Relaxed point defects in Ti3RuO8 (Immm)

Each is one defect in a periodic cell, named by the atoms that it adds and removes. Nearby atoms may have rearranged, and its site needn't be the most stable one. Unless it was free, the lattice is the bulk crystal's, which may come from another functional.

One O vacancy (O63Ru8Ti24, net moment 0.1 μB), relaxed in r2SCAN:
95
Lattice="5.9497 -6.4775 -6.5362 -5.9497 -6.4775 -6.5362 23.7986 0 -13.0723" pbc="T T T"
O 20.843 -11.701 -22.872
O 19.382 -9.718 -21.552
O 22.294 -9.719 -21.58
O 14.902 -11.009 -19.58
Ti 16.332 -9.68 -19.553
Ti 19.269 -9.748 -19.565
O 23.826 -8.466 -19.62
O 17.861 -8.423 -19.561
O 20.814 -8.424 -19.578
Ru 20.812 -6.478 -19.587
Ru 26.737 -6.478 -19.6
O 16.413 -6.478 -18.324
O 22.392 -6.478 -18.337
O 25.239 -6.478 -18.243
O 13.439 -9.723 -17.641
O 16.332 -9.713 -17.619
Ti 22.298 -6.478 -16.48
O 8.925 -11.693 -16.375
O 17.926 -7.738 -16.403
Ti 16.34 -6.478 -16.438
O 17.926 -5.217 -16.403
O 20.794 -5.235 -16.395
Ti 8.972 -9.712 -16.335
Ru 11.903 -9.716 -16.333
Ti 14.826 -9.719 -16.323
O 11.895 -7.761 -16.326
O 14.893 -7.731 -16.336
Ti 13.41 -6.478 -16.29
O 23.794 -5.194 -16.326
Ti 20.871 -3.243 -16.335
Ru 23.802 -3.239 -16.333
Ti 26.725 -3.237 -16.323
Ti 19.366 -6.478 -16.05
O 7.503 -9.682 -15.039
O 10.374 -9.721 -15.027
O 19.403 -3.273 -15.039
O 22.273 -3.234 -15.027
O 10.441 -6.478 -14.406
O 13.351 -6.478 -14.355
O 16.445 -6.478 -14.427
O 19.327 -6.478 -14.27
Ti 4.449 -9.754 -13.099
Ti 7.385 -9.689 -13.093
O 11.891 -8.465 -13.069
O 5.937 -8.446 -13.06
Ti 11.781 -6.478 -13.107
Ru 14.879 -6.478 -13.109
O 11.891 -4.49 -13.069
O 14.896 -4.521 -13.086
O 17.836 -4.509 -13.06
Ti 19.284 -3.266 -13.093
Ti 16.348 -3.201 -13.099
O 20.819 -1.981 -13.066
O 2.965 -11.009 -13.042
O 8.952 -8.423 -13.044
Ru 8.988 -6.478 -13.009
Ti 17.719 -6.478 -13.05
O 4.488 -6.478 -11.759
O 7.418 -6.478 -11.761
O 13.373 -6.478 -11.824
O 10.492 -6.478 -11.716
O 1.549 -9.699 -11.107
O 4.439 -9.732 -11.112
O 13.448 -3.256 -11.107
O 16.338 -3.223 -11.112
Ti 1.446 -6.478 -9.914
Ti 4.366 -6.478 -9.86
Ti 7.414 -6.478 -9.862
O 14.844 -1.242 -9.859
Ru 0.019 -9.717 -9.808
O 0.027 -7.775 -9.822
O 5.949 -7.761 -9.803
O 2.975 -7.74 -9.839
O 5.949 -5.194 -9.803
O 8.913 -5.22 -9.768
O 11.926 -5.18 -9.822
Ru 11.919 -3.238 -9.808
Ti 10.34 -6.478 -9.687
O 7.483 -3.237 -8.48
O 10.394 -3.236 -8.508
O -1.333 -6.478 -7.863
O 1.481 -6.478 -7.892
O 4.436 -6.478 -7.911
O 7.357 -6.478 -7.784
Ti 5.796 -6.478 -6.765
Ti 0.158 -6.478 -6.561
O 8.946 -1.957 -6.55
O 0.028 -4.489 -6.548
O 2.97 -4.497 -6.529
O 5.962 -4.532 -6.489
Ti 4.433 -3.276 -6.481
Ti 7.37 -3.207 -6.493
O 1.54 -3.232 -4.568
O 4.433 -3.242 -4.547
O 2.963 -1.257 -3.231
